Relaxed structures: amorphous SiO2/HfO2 with an oxide layer of 75% Ti and 25% Nd

Each slab has the added oxide between SiO2 below and HfO2 above. Learned potentials melted, quenched and relaxed it. DFT then relaxed only its middle, for up to 12 steps.

A slab (Hf24Nd2O111Si24Ti6), relaxed in r2SCAN:
167
Lattice="10.5 0 0 0 10.5 0 0 0 29" pbc="T T F"
O 6.931 1.698 5.231
O 6.355 4.455 5.46
O 7.755 9.486 5.455
O 8.863 3.273 5.58
O 6.727 7.056 5.73
O 9.401 7.14 5.818
Si 7.271 3.165 5.875
Si 6.895 0.259 6.032
O 5.298 10.439 6.035
O 0.881 2.665 6.068
O 4.234 6.1 6.145
Si 8.002 7.991 6.117
Si 5.842 5.8 6.276
O 1.516 6.285 6.284
O 3.029 1.208 6.653
Si 10.006 3.238 6.717
O 3.01 3.944 6.675
Si 10.464 6.344 6.824
Si 2.876 5.554 6.869
Si 2.219 2.569 6.987
Si 4.367 0.51 7.238
O 10.113 4.796 7.163
O 7.133 3.147 7.488
O 7.339 0.576 7.591
O 8.03 8.326 7.701
O 6.109 5.636 7.863
O 9.803 2.257 8.036
O 5.075 1.674 8.141
O 10.271 7.116 8.248
O 4.183 9.731 8.2
Si 6.678 1.872 8.358
O 2.779 5.827 8.468
O 1.797 2.549 8.567
Si 8.895 7.682 8.906
O 5.821 7.928 9.227
Si 0.383 2.202 9.294
Si 6.393 6.415 9.261
O 7.99 6.48 9.528
Si 4.505 8.833 9.476
O 3.301 7.844 9.748
O 7.101 2.012 9.927
Si 2.617 6.399 9.934
O 0.496 0.737 9.987
O 9.124 8.802 10.026
O 0.086 3.276 10.475
O 5.742 5.701 10.562
O 1.269 6.755 10.745
O 4.681 9.813 10.748
O 4.995 3.193 10.784
O 3.205 5.144 10.783
Si 4.657 4.692 11.218
Si 6.348 2.46 11.317
Si 0.561 0.147 11.507
Si 8.633 9.158 11.522
O 1.308 9.228 11.598
O 7.049 9.399 11.635
Si 1.73 7.724 12.019
Si 5.662 10.133 11.969
O 9.507 10.423 11.997
O 5.877 1.186 12.17
Ti 0.105 3.89 12.207
O 7.072 3.371 12.44
O 9.554 5.324 12.388
O 3.271 7.526 12.356
O 1.336 1.168 12.487
O 8.873 7.895 12.471
O 4.727 4.774 12.865
Si 8.715 6.46 13.137
O 1.739 3.976 13.161
O 7.183 6.001 13.224
O 0.839 7.135 13.233
O 9.901 2.725 13.372
O 5.08 9.571 13.374
Nd 5.025 7.079 13.659
Ti 1.169 2.092 14.069
Ti 6.619 4.247 14.065
Ti 3.34 4.197 14.258
O 2.945 2.253 14.521
O 9.288 6.73 14.721
Si 0.388 7.301 14.75
O 3.438 5.899 14.825
O 5.15 3.478 15.012
Si 4.903 9.627 15.027
O 0.286 0.893 15.197
O 8.012 3.924 15.227
O 3.733 8.516 15.214
O 0.765 8.762 15.224
O 6.188 5.685 15.432
O 6.267 8.916 15.531
O 4.596 0.541 15.636
O 7.915 0.728 15.611
Hf 9.164 2.245 15.603
O 0.498 3.353 15.595
O 1.19 6.303 15.737
Ti 3.737 2.014 16.285
O 3.077 3.98 16.308
Ti 2.897 7.235 16.406
Hf 7.996 5.864 16.563
Hf 0.814 10.118 16.717
Hf 5.026 4.642 16.932
Hf 7.496 9.798 16.875
Hf 0.989 4.63 17.016
O 4.439 6.702 17.087
O 2.321 1.35 17.21
O 9.593 9.284 17.181
O 9.666 5.282 17.391
O 2.288 8.787 17.417
O 9.379 2.047 17.549
O 7.763 7.649 17.486
O 4.984 2.554 17.593
O 6.761 5.09 17.888
O 2.038 6.241 18.015
O 6.079 10.423 18.102
O 1.748 3.802 18.737
O 0.885 0.004 18.864
O 4.374 4.992 18.979
Nd 5.74 6.914 19.122
Hf 9.15 8.345 19.075
O 8.444 10.152 19.162
Hf 5.388 1.324 19.326
Hf 2.07 1.728 19.295
Hf 9.037 1.491 19.421
Hf 2.262 9.031 19.419
O 3.555 0.057 19.457
Hf 2.642 5.388 19.651
O 7.215 2.198 19.858
O 3.598 7.547 19.932
O 0.46 7.973 19.905
O 0.277 2.296 20.043
O 3.812 2.502 20.011
O 7.568 7.729 20.042
O 2.1 1.109 21.601
O 5.603 1.109 21.6
O 9.099 1.103 21.598
O 2.095 6.357 21.599
O 5.601 6.36 21.596
O 9.104 6.353 21.596
O 2.101 3.634 21.789
O 5.6 3.635 21.787
O 9.1 3.629 21.793
O 2.101 8.884 21.79
O 5.6 8.886 21.788
O 9.102 8.88 21.789
Hf 0.351 2.515 22.081
Hf 3.85 2.518 22.082
Hf 7.349 2.516 22.083
Hf 0.35 7.764 22.083
Hf 3.849 7.769 22.079
Hf 7.35 7.767 22.077
Hf 2.1 5.101 23.18
Hf 5.601 5.102 23.178
Hf 9.101 5.101 23.181
Hf 9.101 10.349 23.181
Hf 2.101 10.351 23.182
Hf 5.601 10.352 23.181
O 3.849 6.393 23.549
O 7.35 6.394 23.549
O 0.348 1.141 23.553
O 3.851 1.143 23.552
O 7.351 1.143 23.557
O 0.352 3.95 23.607
O 3.851 3.953 23.607
O 7.347 3.953 23.607
O 0.348 6.391 23.557
O 0.351 9.2 23.609
O 3.852 9.201 23.609
O 7.349 9.201 23.604

A slab (Hf24Nd2O111Si24Ti6), relaxed in r2SCAN:
167
Lattice="10.5 0 0 0 10.5 0 0 0 29" pbc="T T F"
O 0.493 5.216 5.11
O 2.573 7.153 5.298
O 10.473 7.84 5.553
O 10.097 2.412 5.714
Si 1.056 6.641 5.736
O 5.292 7.533 5.818
O 3.752 9.564 5.85
O 7.954 8.522 5.963
Si 0.107 3.94 6.102
O 7.368 5.939 6.178
Si 3.743 7.962 6.15
O 5.491 1.182 6.317
Si 6.806 7.455 6.434
O 10.063 10.273 6.44
Si 9.496 8.738 6.506
O 2.925 1.389 6.589
Si 4.159 0.345 6.742
Si 9.605 1.288 6.822
O 1.523 3.655 6.806
O 8.011 1.134 6.85
O 6.892 3.44 6.971
O 9.396 4.462 7.04
Si 6.64 1.864 7.248
Si 7.82 4.749 7.203
O 1.114 6.364 7.328
Si 2.595 2.684 7.48
O 3.295 7.754 7.715
O 3.906 3.559 7.799
O 6.683 7.696 8.045
O 9.544 8.254 8.067
O 10.08 1.79 8.316
O 5.128 5.672 8.267
O 4.412 10.347 8.279
Si 2.109 6.927 8.46
O 7.615 5.301 8.722
O 6.284 1.548 8.813
O 2.072 2.208 8.916
Si 4.027 4.717 8.92
Si 6.416 6.373 8.93
O 2.765 5.683 9.27
Si 5.513 0.28 9.493
O 1.181 7.862 9.454
Si 0.621 1.884 9.614
Si 10.057 8.124 9.556
O 6.844 9.9 10.008
O 4.404 3.881 10.236
O 9.262 6.933 10.342
O 9.516 9.445 10.302
O 0.964 0.641 10.542
O 6.364 6.705 10.507
O 0.038 3.088 10.609
O 4.58 0.432 10.756
Si 8.102 9.858 11.041
O 0.892 5.486 11.244
Ti 7.877 6.819 11.492
Nd 2.673 10.202 11.598
Si 10.393 4.298 11.659
Si 4.596 3.819 11.824
O 8.738 4.748 11.754
O 2.694 7.907 11.781
O 6.212 3.818 12.03
O 7.886 8.499 12.047
O 8.451 0.498 12.08
Ti 2.313 6.273 12.176
O 3.822 5.119 12.413
O 4.102 2.407 12.515
Si 7.502 4.367 12.789
O 7.069 5.927 13.171
O 0.168 4.065 13.264
O 4.511 10.321 13.624
O 1.517 0.356 13.687
Si 4.746 1.465 13.699
O 1.371 6.406 13.744
O 6.324 1.604 13.754
Nd 9.633 10.228 13.873
O 7.928 3.579 14.087
Si 0.642 5.124 14.438
O 4.838 7.76 14.386
Ti 5.691 6.167 14.566
Si 7.423 2.183 14.811
O 8.694 1.266 15.045
O 3.837 1.888 14.995
O 8.852 8.265 15.009
Si 4.741 9.29 14.958
O 4.609 4.871 15.066
O 1.782 4.38 15.293
Ti 2.138 0.397 15.368
O 9.941 5.678 15.412
O 3.372 9.593 15.782
O 6.896 6.137 15.926
O 6.005 9.532 15.919
O 0.764 9.87 16.024
O 6.538 2.526 16.093
Hf 3.381 3.581 16.063
Ti 8.744 6.982 16.075
O 1.95 1.87 16.652
O 10.078 7.434 17.627
O 4.826 4.006 17.678
O 7.578 7.64 17.69
O 7.573 0.583 17.816
O 2.312 4.192 17.804
O 2.113 7.483 17.802
O 5.002 0.69 17.89
O 10.337 3.993 17.928
O 7.438 4.172 17.947
O 5.011 7.576 17.876
Hf 0.89 9.174 17.886
Hf 6.277 9.451 17.935
Hf 6.405 2.324 18.035
O 0.076 0.717 18.111
Hf 6.344 5.885 18.092
Ti 0.955 2.417 18.197
Hf 1.058 5.783 18.222
O 2.532 9.601 19.012
Hf 8.933 0.612 19.345
Hf 3.62 7.658 19.261
Hf 3.774 0.644 19.418
O 2.462 2.238 19.352
Hf 3.677 4.11 19.381
Hf 8.879 4.086 19.38
Hf 8.835 7.653 19.377
O 7.809 2.329 19.59
O 7.737 5.945 19.603
O 7.745 9.348 19.56
O 5.033 5.766 19.738
O 2.504 5.859 19.65
O 10.312 9.209 19.7
O 5.025 2.435 19.823
O 10.294 5.882 19.795
O 4.988 9.361 19.782
O 10.298 2.421 19.868
O 3.893 0.611 21.478
O 9.143 0.608 21.474
O 3.893 4.114 21.481
O 9.145 4.109 21.47
O 3.892 7.61 21.481
O 9.142 7.608 21.471
O 1.173 0.607 21.678
O 6.423 0.607 21.665
O 1.174 4.106 21.675
O 6.423 4.107 21.666
O 1.173 7.609 21.676
O 6.419 7.605 21.672
Hf 0.06 2.357 21.96
Hf 5.308 2.356 21.956
Hf 0.06 5.857 21.956
Hf 5.306 5.854 21.964
Hf 0.059 9.356 21.959
Hf 5.308 9.357 21.958
Hf 2.647 0.607 23.066
Hf 7.894 0.605 23.056
Hf 2.645 4.107 23.067
Hf 7.896 4.104 23.055
Hf 2.645 7.607 23.068
Hf 7.897 7.603 23.057
O 3.943 2.36 23.433
O 9.191 2.359 23.43
O 3.942 5.858 23.442
O 9.192 5.854 23.427
O 3.944 9.359 23.437
O 9.192 9.353 23.431
O 1.5 2.357 23.492
O 6.75 2.354 23.479
O 1.5 5.857 23.487
O 6.75 5.853 23.485
O 1.501 9.357 23.491
O 6.751 9.358 23.48

A slab (Hf24Nd2O111Si24Ti6), relaxed in r2SCAN:
167
Lattice="10.5 0 0 0 10.5 0 0 0 29" pbc="T T F"
O 1.396 0.926 5.273
O 4.021 1.155 5.315
O 2.792 8.955 5.32
O 6.609 2.054 5.468
O 0.823 3.657 5.579
Si 2.76 0.124 5.733
O 9.337 1.757 5.72
O 4.731 3.863 5.843
O 4.261 6.503 5.77
Si 0.438 2.083 5.963
Si 5.057 2.26 6.001
O 1.676 6.366 6.168
Si 2.963 7.455 6.151
O 9.622 5.495 6.38
Si 7.914 2.068 6.474
Si 0.707 5.04 6.517
Si 5.08 5.308 6.568
O 6.716 5.609 6.581
O 8.079 3.522 7.178
Si 8.201 5.135 7.15
O 2.84 0.066 7.352
O 0.707 1.94 7.545
O 5.08 1.998 7.614
O 3.342 8.028 7.628
O 7.493 1.018 7.664
O 5.368 9.921 7.927
O 1.086 4.467 8.029
O 4.499 5.243 8.098
Si 3.788 9.513 8.121
Si 6.01 0.874 8.343
O 8.447 5.785 8.607
Si 0.792 3.009 8.748
O 2.09 2.686 9.611
Si 4.043 5.441 9.616
O 9.148 8.222 9.719
O 3.487 9.715 9.712
O 10.091 2.779 9.764
O 2.575 6.123 9.766
O 6.143 0.953 9.935
Si 8.92 6.617 9.9
O 10.064 0.108 10.322
O 10.363 5.977 10.339
O 5.203 6.375 10.265
O 4.09 4.02 10.396
O 1.106 8.238 10.444
Si 1.329 6.636 10.664
Si 10.181 9.028 10.694
Si 9.724 1.624 10.85
Si 3.007 2.929 10.897
O 6.687 4.266 10.92
O 8.185 2.084 11.014
O 7.77 6.557 11.04
Si 6.354 5.815 11.245
Si 3.634 10.329 11.2
O 3.475 1.444 11.275
Si 6.308 0.66 11.544
O 5.113 10.103 11.819
Si 7.288 3.122 11.864
O 2.313 3.581 12.2
O 1.664 6.174 12.195
O 2.627 9.598 12.226
O 10.406 1.746 12.301
O 6.111 2.102 12.337
O 9.912 8.768 12.293
O 7.588 10.451 12.263
O 5.736 5.93 12.74
O 8.149 3.839 13.032
Si 1.709 4.789 13.079
O 0.214 4.311 13.446
O 6.655 8.274 13.392
O 9.188 6.288 13.646
Si 9.236 4.694 13.904
Ti 9.988 7.874 13.89
Ti 2.173 9.242 13.949
Si 5.938 6.977 13.96
Ti 7.535 9.748 13.976
Ti 10.125 1.338 14.07
O 2.549 5.031 14.435
O 0.777 10.388 14.351
O 1.224 7.739 14.509
O 8.403 1.022 14.804
O 4.603 7.308 14.828
O 6.934 6.252 15.007
O 8.877 8.824 14.954
O 0.516 2.339 15.129
O 3.248 9.844 15.185
O 6.225 10.222 15.168
O 8.806 4.308 15.43
O 6.287 2.955 15.677
Ti 7.011 4.713 15.866
Hf 3.455 5.997 15.885
Ti 6.908 1.205 16.125
Nd 1.922 0.929 16.226
O 5.048 4.949 16.408
Nd 5.135 9.089 17.06
O 5.339 1.028 17.193
O 3.222 7.551 17.285
O 7.633 10.419 17.501
O 3.318 2.502 17.567
O 2.835 5.09 17.621
O 7.083 7.747 17.646
O 0.314 10.156 17.615
Hf 5.254 3.218 17.705
O 7.365 4.932 17.665
O 0.102 2.298 17.809
O 7.266 2.405 17.81
O 10.493 7.617 17.777
O 0.028 4.819 17.902
O 3.148 10.162 17.86
Hf 8.782 8.735 18.01
Hf 1.712 8.68 18.211
Hf 8.941 3.494 18.266
Hf 1.665 3.566 18.301
Hf 6.862 6.323 19.178
Hf 0.074 0.835 19.337
Hf 3.701 0.927 19.342
Hf 7.023 0.885 19.281
Hf 3.541 6.141 19.278
Hf 10.444 6.207 19.344
O 5.125 7.319 19.28
O 5.197 4.749 19.378
O 5.307 2.161 19.504
O 8.687 7.271 19.511
O 1.857 1.937 19.583
O 8.85 1.988 19.644
O 1.796 7.217 19.584
O 8.829 9.925 19.7
O 5.355 10.095 19.658
O 8.806 4.736 19.808
O 1.627 9.877 19.847
O 1.782 4.713 19.872
O 0.024 0.609 21.419
O 3.534 0.609 21.421
O 7.023 0.61 21.422
O 0.028 5.86 21.419
O 3.532 5.858 21.42
O 7.026 5.86 21.42
O 0.028 3.329 21.608
O 3.53 3.328 21.61
O 7.032 3.329 21.612
O 0.024 8.58 21.622
O 3.527 8.58 21.619
O 7.022 8.579 21.621
Hf 1.78 4.443 21.897
Hf 5.28 4.446 21.897
Hf 8.78 4.444 21.898
Hf 1.776 9.691 21.904
Hf 5.276 9.696 21.909
Hf 8.772 9.692 21.906
Hf 0.026 1.857 23.002
Hf 3.528 1.857 23.004
Hf 7.028 1.858 23.006
Hf 0.025 7.103 23.009
Hf 3.526 7.104 23.008
Hf 7.022 7.104 23.01
O 1.776 0.557 23.375
O 5.276 0.561 23.385
O 8.773 0.558 23.378
O 1.777 2.999 23.422
O 5.279 3.004 23.423
O 8.781 3.002 23.428
O 1.776 5.804 23.375
O 5.277 5.806 23.379
O 8.776 5.806 23.377
O 1.776 8.247 23.431
O 8.772 8.248 23.433
O 5.273 8.251 23.438

A slab (Hf24Nd2O111Si24Ti6), relaxed in r2SCAN:
167
Lattice="10.5 0 0 0 10.5 0 0 0 29" pbc="T T F"
O 1.267 0.123 5.197
O 0.49 7.967 5.302
O 6.557 0.323 5.392
O 2.345 2.781 5.369
O 9.202 10.196 5.438
O 3.813 0.568 5.509
O 9.549 5.747 5.69
Si 2.338 1.19 5.827
O 5.148 8.707 5.798
Si 0.176 9.542 5.769
O 1.743 5.409 5.854
O 7.135 4.186 6.015
O 4.388 4.452 6.082
Si 0.481 6.482 6.088
O 7.004 6.656 6.111
Si 5.132 10.328 6.054
Si 2.765 4.144 6.224
Si 7.849 10.387 6.322
Si 8.097 5.47 6.391
Si 6.256 7.944 6.729
Si 5.749 4.013 6.906
O 7.51 8.94 6.993
O 1.971 1.234 7.41
O 0.181 9.492 7.384
O 5.652 2.505 7.46
O 7.8 0.941 7.584
O 5.297 0.058 7.68
O 0.517 6.892 7.661
O 2.685 3.723 7.795
O 8.501 5.274 7.966
O 5.387 7.601 8.06
Si 6.307 1.23 8.231
O 5.978 4.854 8.296
Si 2.272 2.344 8.54
Si 0.326 8.301 8.452
Si 7.351 5.196 9.114
O 3.41 1.587 9.431
O 9.477 8.046 9.355
O 1.547 8.492 9.45
Si 4.937 8.175 9.513
O 3.866 9.418 9.521
O 1.22 2.886 9.625
O 6.396 1.478 9.802
O 7.318 6.647 9.82
O 7.86 4.174 10.283
O 4.286 6.856 10.259
O 6.144 8.938 10.274
Si 3.529 0.267 10.353
Si 8.62 7.353 10.546
O 2.071 5.317 10.699
Si 1.363 3.841 10.942
Si 1.496 8.924 11.012
O 2.184 10.397 11.188
Si 3.133 6.411 11.304
Si 6.063 1.303 11.378
O 10.322 3.827 11.405
O 9.269 6.112 11.393
O 4.596 0.633 11.514
Si 8.892 4.532 11.517
O 0.039 9.024 11.56
O 8.089 8.345 11.705
O 2.437 7.827 11.788
Si 6.659 9.088 11.825
O 7.082 0.203 12.019
O 2.195 3.17 12.132
O 6.083 2.703 12.17
O 3.738 5.936 12.753
O 5.568 8.503 12.818
O 8.243 3.921 12.895
Nd 9.841 10.17 13.291
Si 6.793 3.413 13.458
Ti 1.837 3.266 13.934
O 6.09 4.742 14.029
Nd 3.71 8.659 14.043
O 1.221 8.753 14.044
O 0.672 1.747 14.055
O 0.791 4.691 14.133
O 8.082 9.227 14.198
Ti 4.375 5.301 14.332
O 3.61 3.742 14.512
O 6.723 2.238 14.628
O 5.649 9.863 15.255
O 3.786 6.721 15.448
Si 7.153 9.1 15.468
O 10.341 10.257 15.687
O 0.506 6.805 15.825
Ti 0.944 8.8 15.775
O 2.647 9.84 15.821
Ti 6.096 1.139 15.969
Hf 0.301 1.718 16.032
O 1.723 3.212 16.006
O 9.577 3.323 16.017
Ti 0.464 5.045 15.965
O 7.271 7.646 16.175
O 7.563 10.398 16.5
O 4.454 1.346 17.079
O 6.863 2.125 17.38
O 4.285 4.863 17.481
O 1.754 5.114 17.535
O 9.653 5.274 17.509
O 1.716 1.338 17.627
O 7.159 5.026 17.605
O 1.829 8.374 17.599
O 4.355 8.437 17.59
O 9.64 8.578 17.622
O 9.483 1.399 17.75
Hf 3.042 3.287 17.732
Hf 3.274 6.684 17.706
Hf 8.491 3.428 17.775
Hf 3.198 10.169 17.764
Hf 8.244 6.895 17.854
Ti 8.575 10.132 18.21
O 7.331 8.69 18.449
Hf 5.87 1.57 19.13
Hf 5.783 4.894 19.078
Hf 0.481 1.49 19.243
O 4.59 3.117 19.203
O 9.94 3.358 19.246
Hf 0.486 5.16 19.195
Hf 0.544 8.449 19.184
Hf 5.587 8.389 19.246
O 4.791 10.312 19.229
O 4.577 6.604 19.272
O 1.962 3.281 19.485
O 9.834 6.815 19.464
O 9.987 10.209 19.529
O 7.459 0.288 19.575
O 7.197 3.293 19.611
O 7.082 6.61 19.587
O 1.952 6.743 19.563
O 2.031 10.214 19.56
O 0.837 1.534 21.263
O 6.084 1.54 21.268
O 0.829 5.038 21.267
O 6.081 5.034 21.253
O 0.831 8.529 21.268
O 6.084 8.53 21.262
O 3.361 1.532 21.462
O 8.61 1.536 21.456
O 3.355 5.034 21.455
O 8.608 5.037 21.465
O 3.358 8.532 21.456
O 8.609 8.537 21.469
Hf 2.245 3.283 21.746
Hf 7.494 3.287 21.747
Hf 7.496 6.785 21.747
Hf 2.246 10.283 21.748
Hf 2.24 6.783 21.75
Hf 7.497 10.287 21.752
Hf 10.081 1.536 22.845
Hf 4.831 5.033 22.838
Hf 4.83 8.531 22.844
Hf 4.83 1.534 22.851
Hf 10.079 5.035 22.854
Hf 10.082 8.535 22.855
O 0.874 3.287 23.218
O 6.124 3.29 23.219
O 0.873 6.786 23.228
O 6.123 6.78 23.214
O 0.874 10.285 23.218
O 6.123 10.283 23.219
O 3.683 3.285 23.272
O 8.932 3.284 23.275
O 3.683 6.783 23.271
O 8.931 6.786 23.28
O 3.683 10.281 23.275
O 8.934 10.292 23.28

A slab (Hf24Nd2O111Si24Ti6), relaxed in r2SCAN:
167
Lattice="10.5 0 0 0 10.5 0 0 0 29" pbc="T T F"
O 7.506 3.908 5.082
O 5.923 6.235 5.272
O 10.264 2.8 5.36
Si 6.281 4.722 5.843
Si 8.931 3.667 5.868
O 4.933 3.802 5.915
O 3.517 6.931 5.901
O 5.306 8.948 5.914
O 1.143 0.468 5.99
O 2.437 2.69 5.996
Si 5.055 7.336 6.138
O 4.754 1.205 6.208
O 9.44 5.187 6.178
Si 0.943 2.064 6.275
O 1.452 8.335 6.396
Si 3.985 2.627 6.545
O 1.377 5.684 6.721
Si 2.263 7.018 6.904
Si 4.836 10.209 6.872
Si 1.723 9.815 6.975
O 8.547 2.899 7.251
O 6.855 5.044 7.333
O 3.308 9.922 7.3
Si 10.419 5.594 7.399
O 5.298 7.05 7.725
O 0.447 2.175 7.845
O 3.798 2.827 8.149
O 10.167 6.987 8.176
O 5.816 10.239 8.178
Si 6.586 6.3 8.317
Si 9.658 3 8.43
O 7.691 7.498 8.382
O 1.031 9.946 8.396
O 2.628 7.058 8.485
O 10.247 4.505 8.582
Si 9.07 7.462 9.21
Si 6.201 0.197 9.717
Si 4.016 2.38 9.674
O 9.532 8.878 9.684
Si 1.717 0.01 9.787
O 8.964 2.571 9.777
O 6.068 5.639 9.785
O 2.779 1.282 9.947
O 5.47 1.657 9.874
O 7.814 0.162 10.084
Si 2.606 7.534 10.052
O 2.575 9.168 10.257
O 4.078 3.843 10.439
O 8.89 6.376 10.362
O 0.307 0.434 10.515
O 3.845 6.67 10.623
Si 9.34 10.158 10.617
Si 4.76 5.326 10.773
O 5.499 9.755 10.888
O 1.377 7.111 11.091
Si 9.24 2.983 11.317
O 0.318 3.41 11.409
O 8.287 4.235 11.72
Si 8.401 5.86 11.797
O 8.946 1.616 12.104
O 9.436 9.557 12.145
O 4.873 5.238 12.415
O 7.229 6.627 12.549
Si 5.566 10.018 12.491
O 5.235 1.103 12.756
O 9.684 6.302 12.827
Ti 0.84 6.953 12.824
O 7.067 9.762 13.046
Ti 0.864 3.692 13.101
Ti 8.581 0.235 13.283
O 1.6 5.426 13.495
O 4.719 9.071 13.516
O 1.891 2.474 13.924
O 9.823 3.505 13.893
Si 5.769 1.8 14.131
Ti 5.009 5.107 14.236
O 7.442 1.659 14.254
O 5.328 3.316 14.336
Nd 7.981 7.106 14.62
O 0.969 7.681 14.586
O 5.562 6.887 14.713
Si 5.153 8.444 14.973
O 8.994 10.139 14.979
O 7.466 4.978 15.069
O 3.528 5.194 15.277
O 5.416 0.845 15.381
O 1.365 0.398 15.468
Si 1.718 1.943 15.465
Hf 8.893 3.841 15.627
Hf 1.656 5.965 15.646
O 6.625 8.87 15.669
O 10.309 5.353 15.835
Hf 7.274 0.457 16.044
O 3.9 8.638 15.968
O 0.41 2.711 16.214
O 3.031 2.477 16.253
Nd 0.318 9.236 16.349
O 7.687 2.403 16.75
O 1.986 7.291 17.221
O 8.487 7.178 17.282
O 1.946 4.822 17.582
O 8.674 10.009 17.561
O 6.048 10.304 17.646
Hf 3.726 3.589 17.726
O 5.555 4.72 17.71
Ti 3.409 8.415 17.727
O 2.134 9.796 17.829
O 8.925 4.244 17.855
O 5.298 7.628 17.895
Hf 7.12 8.474 17.995
Hf 0.459 3.403 18.125
Ti 6.977 3.351 18.294
O 5.191 2.382 18.441
O 10.444 1.649 18.82
O 2.298 2.461 18.779
Hf 8.906 6.028 19.054
Hf 1.808 6.158 19.239
O 0.073 7.085 19.173
Hf 8.96 0.441 19.34
Hf 1.847 0.563 19.326
Hf 5.602 0.668 19.328
Hf 5.346 6.077 19.259
O 7.438 1.882 19.381
O 3.452 7.324 19.363
O 7.215 7.103 19.512
O 3.702 4.734 19.639
O 0.278 4.617 19.744
O 7.148 4.603 19.717
O 3.779 10.266 19.718
O 7.21 9.778 19.801
O 0.183 9.912 19.832
O 1.953 0.588 21.424
O 5.454 0.592 21.424
O 8.954 0.587 21.425
O 1.952 5.836 21.408
O 5.449 5.84 21.407
O 8.956 5.836 21.411
O 1.953 3.306 21.609
O 5.454 3.311 21.611
O 8.957 3.307 21.607
O 1.952 8.561 21.615
O 5.454 8.565 21.619
O 8.952 8.561 21.615
Hf 0.205 4.423 21.89
Hf 3.703 4.422 21.89
Hf 7.206 4.423 21.888
Hf 0.203 9.675 21.907
Hf 3.703 9.675 21.906
Hf 7.204 9.677 21.909
Hf 1.953 1.838 23.006
Hf 5.455 1.84 23.006
Hf 8.955 1.841 23.006
Hf 1.952 7.082 22.997
Hf 5.452 7.083 22.997
Hf 8.953 7.084 22.998
O 0.206 0.541 23.383
O 3.704 0.541 23.382
O 7.204 0.543 23.383
O 0.203 2.985 23.425
O 3.702 2.984 23.422
O 7.207 2.986 23.421
O 0.206 5.787 23.367
O 3.701 5.786 23.365
O 7.201 5.788 23.361
O 0.201 8.229 23.428
O 3.701 8.227 23.427
O 7.204 8.229 23.43
